Relaxed structures: P63/mmc Re(0001) on R-3m Sb2Te3(0001)

7 cells of Re(0001) on 3 of Sb2Te3(0001), with [5-4-10] along [10-10]; the film is strained by +1.9% and +1.9% in the plane and −1.1% along its normal. The learned potential PET-MAD placed the film on the substrate, for up to three pairs of terminations. DFT then relaxed up to 6 Å on each side of the interface, with the rest of the substrate held and the rest of the film rigid, and the same atoms of each slab alone.

The interface (Re42Sb18Te27), relaxed in r2SCAN+rVV10:
87
Lattice="0 7.4168 0 -6.4231 -3.7084 0 0 0 56" pbc="T T F"
Te -4.277 0 7.305
Te -6.418 3.709 7.305
Te -2.136 3.709 7.305
Sb -4.278 -2.469 8.996
Sb -6.419 1.239 8.996
Sb -2.137 1.239 8.996
Te -6.421 -1.234 10.968
Te -2.139 -1.234 10.968
Te -4.28 2.474 10.968
Sb -4.282 0 12.935
Sb 0 0 12.935
Sb -2.141 3.708 12.935
Te -4.282 -2.472 14.637
Te -2.141 1.236 14.637
Te 0 4.944 14.637
Te -2.141 -1.236 17.666
Te -4.282 2.472 17.666
Te 0 2.472 17.666
Sb -4.282 0 19.367
Sb 0 0 19.367
Sb -2.141 3.708 19.367
Te -4.282 -2.472 21.341
Te -2.141 1.236 21.341
Te 0 4.944 21.341
Sb -2.141 -1.236 23.314
Sb -4.282 2.472 23.314
Sb 0 2.472 23.314
Te -4.282 0 25.016
Te 0 0 25.016
Te -2.141 3.708 25.016
Te -4.282 -2.472 28.044
Te -2.141 1.236 28.044
Te 0 4.944 28.044
Sb -2.141 -1.236 29.746
Sb -4.282 2.472 29.746
Sb 0 2.472 29.746
Te -4.283 0.04 31.736
Te -6.388 3.689 31.732
Te -2.176 3.687 31.744
Sb -4.271 -2.465 33.677
Sb -2.139 1.217 33.674
Sb -0.014 4.949 33.684
Te -4.279 2.472 35.281
Te -0.006 2.478 35.657
Te -2.142 6.176 35.655
Re -6.1 -2.839 37.95
Re -2.446 0.351 37.949
Re -4.282 2.469 37.941
Re -1.547 2.989 37.949
Re -3.363 5.117 37.949
Re -0.608 5.646 37.949
Re -5.197 -0.162 37.952
Re -6.422 -1.24 40.004
Re -3.661 -0.703 40.013
Re -0.916 -0.189 40.012
Re -5.501 1.409 40.03
Re -2.753 1.943 40.029
Re -4.588 4.056 40.029
Re -1.841 4.591 40.011
Re -6.12 -2.825 42.318
Re -5.207 -0.179 42.318
Re -2.451 0.349 42.321
Re -4.287 2.47 42.325
Re -1.534 2.997 42.319
Re -3.369 5.12 42.319
Re -0.618 5.65 42.32
Re -3.676 -0.705 44.443
Re -0.923 -0.175 44.443
Re -5.511 1.414 44.443
Re -2.758 1.944 44.443
Re -0.005 2.474 44.443
Re -4.593 4.063 44.443
Re -1.841 4.593 44.443
Re -6.123 -2.824 46.69
Re -5.206 -0.176 46.69
Re -2.453 0.354 46.69
Re -4.288 2.473 46.69
Re -1.535 3.003 46.69
Re -3.371 5.122 46.69
Re -0.618 5.652 46.69
Re -3.678 -0.706 48.76
Re -0.925 -0.176 48.76
Re -5.513 1.414 48.76
Re -2.76 1.943 48.76
Re -0.007 2.473 48.76
Re -4.595 4.062 48.76
Re -1.843 4.592 48.76

The strained slab of P63/mmc Re(0001) alone (Re42), relaxed in r2SCAN+rVV10:
42
Lattice="0 7.4168 0 -6.4231 -3.7084 0 0 0 24" pbc="T T F"
Re -6.115 -2.836 6.606
Re -5.197 -0.187 6.606
Re -2.445 0.342 6.606
Re -4.28 2.461 6.606
Re -1.527 2.991 6.606
Re -3.362 5.11 6.606
Re -0.61 5.64 6.606
Re -3.67 -0.716 8.662
Re -0.917 -0.186 8.662
Re -5.505 1.403 8.662
Re -2.752 1.933 8.662
Re 0 2.463 8.662
Re -4.588 4.052 8.662
Re -1.835 4.582 8.662
Re -6.116 -2.834 10.954
Re -5.198 -0.186 10.954
Re -2.446 0.344 10.954
Re -4.281 2.463 10.954
Re -1.528 2.993 10.954
Re -3.363 5.112 10.954
Re -0.61 5.642 10.954
Re -3.672 -0.71 13.084
Re -0.92 -0.18 13.084
Re -5.508 1.41 13.084
Re -2.755 1.939 13.084
Re -0.002 2.469 13.084
Re -4.59 4.058 13.084
Re -1.837 4.588 13.084
Re -6.12 -2.829 15.33
Re -5.203 -0.18 15.33
Re -2.45 0.35 15.33
Re -4.285 2.469 15.33
Re -1.532 2.998 15.33
Re -3.367 5.118 15.33
Re -0.615 5.647 15.33
Re -3.675 -0.71 17.4
Re -0.922 -0.18 17.4
Re -5.51 1.409 17.4
Re -2.757 1.939 17.4
Re -0.004 2.469 17.4
Re -4.592 4.058 17.4
Re -1.839 4.588 17.4
